Relaxed surfaces of AcCoC2 (Amm2)

Miller indices refer to the conventional cell with roughly a = 4.2 Å, b = 4.6 Å, c = 6.2 Å. A slab's termination, or an adsorbate's site, needn't be the most stable one. Unless it was free, the lattice is the bulk crystal's, which may come from another functional.

A (100) slab (8 Ac, 16 C and 8 Co atoms), relaxed in RPBE:
32
Lattice="7.7952 0 0 2.298 7.4491 0 0 0 24.1053" pbc="T T F"
Ac 3.919 0.016 8.248
Ac 1.17 3.74 8.248
Co 1.938 1.43 9.9
C 7.776 2.006 9.933
C 6.957 3.115 9.933
Co 6.984 5.155 9.9
C 5.027 5.73 9.933
C 4.208 6.839 9.933
Co 5.84 1.434 10.004
C 3.907 2.034 10.004
C 3.095 3.134 10.004
Co 3.091 5.158 10.004
C 8.953 5.758 10.004
C 8.141 6.859 10.004
Ac 0.027 0.02 11.905
Ac 5.074 3.745 11.905
Ac 3.925 0.02 12.2
Ac 1.176 3.745 12.2
Co 1.942 1.434 14.101
C 7.804 2.034 14.102
C 6.992 3.134 14.102
Co 6.989 5.158 14.101
C 5.056 5.758 14.102
C 4.244 6.859 14.102
Co 5.835 1.43 14.206
C 3.878 2.006 14.172
C 3.059 3.115 14.173
Co 3.087 5.155 14.206
C 8.925 5.73 14.172
C 8.106 6.839 14.173
Ac 0.021 0.016 15.858
Ac 5.068 3.74 15.858

A (100) slab with C added as an adsorbate (8 Ac, 17 C and 8 Co atoms), relaxed in RPBE with the first 18 atoms held:
33
Lattice="7.7952 0 0 2.298 7.4491 0 0 0 24.1053" pbc="T T F"
Ac 3.919 0.016 6.998
Ac 1.17 3.74 6.998
Co 1.938 1.43 8.65
Co 6.984 5.155 8.65
C 7.776 2.006 8.683
C 6.957 3.115 8.683
C 5.027 5.73 8.683
C 4.208 6.839 8.683
Co 5.84 1.434 8.754
C 3.907 2.034 8.754
C 3.095 3.134 8.754
Co 3.091 5.158 8.754
C 8.953 5.758 8.754
C 8.141 6.859 8.754
Ac 0.027 0.02 10.655
Ac 5.074 3.745 10.655
Ac 3.925 0.02 10.95
Ac 1.176 3.745 10.95
Co 2.057 1.434 12.836
C 3.123 3.144 12.831
Co 3.135 5.19 12.839
Co 7.023 5.268 12.836
C 8.971 5.782 12.831
Co 5.852 1.442 12.931
C 3.97 2.052 12.875
C 5.096 5.786 12.867
C 4.282 6.888 12.867
C 8.177 6.914 12.875
C 7.92 2.038 13.027
C 7.03 3.243 13.027
C 7.152 2.402 14.267
Ac 5.046 3.781 14.665
Ac 2.351 7.433 14.665

A (100) slab with CH3 added as an adsorbate (8 Ac, 17 C, 8 Co and 3 H atoms), relaxed in RPBE with the first 18 atoms held:
36
Lattice="7.7952 0 0 2.298 7.4491 0 0 0 24.1053" pbc="T T F"
Ac 3.919 0.016 6.998
Ac 1.17 3.74 6.998
Co 1.938 1.43 8.65
Co 6.984 5.155 8.65
C 7.776 2.006 8.683
C 6.957 3.115 8.683
C 5.027 5.73 8.683
C 4.208 6.839 8.683
Co 5.84 1.434 8.754
C 3.907 2.034 8.754
C 3.095 3.134 8.754
Co 3.091 5.158 8.754
C 8.953 5.758 8.754
C 8.141 6.859 8.754
Ac 0.027 0.02 10.655
Ac 5.074 3.745 10.655
Ac 3.925 0.02 10.95
Ac 1.176 3.745 10.95
Co 1.935 1.437 12.847
Co 5.846 1.44 12.849
C 7.817 2.042 12.8
C 7.004 3.145 12.807
C 3.883 2.011 12.882
C 3.09 3.132 12.931
Co 6.991 5.151 12.852
C 5.032 5.74 12.903
C 8.953 5.756 12.931
C 4.219 6.839 12.898
C 8.115 6.843 12.88
Co 3.077 5.146 12.959
Ac 7.706 0.193 14.668
Ac 5.191 3.594 14.662
C 6.618 2.058 16.72
H 7.099 3.043 16.927
H 5.613 2.112 17.2
H 7.164 1.378 17.414
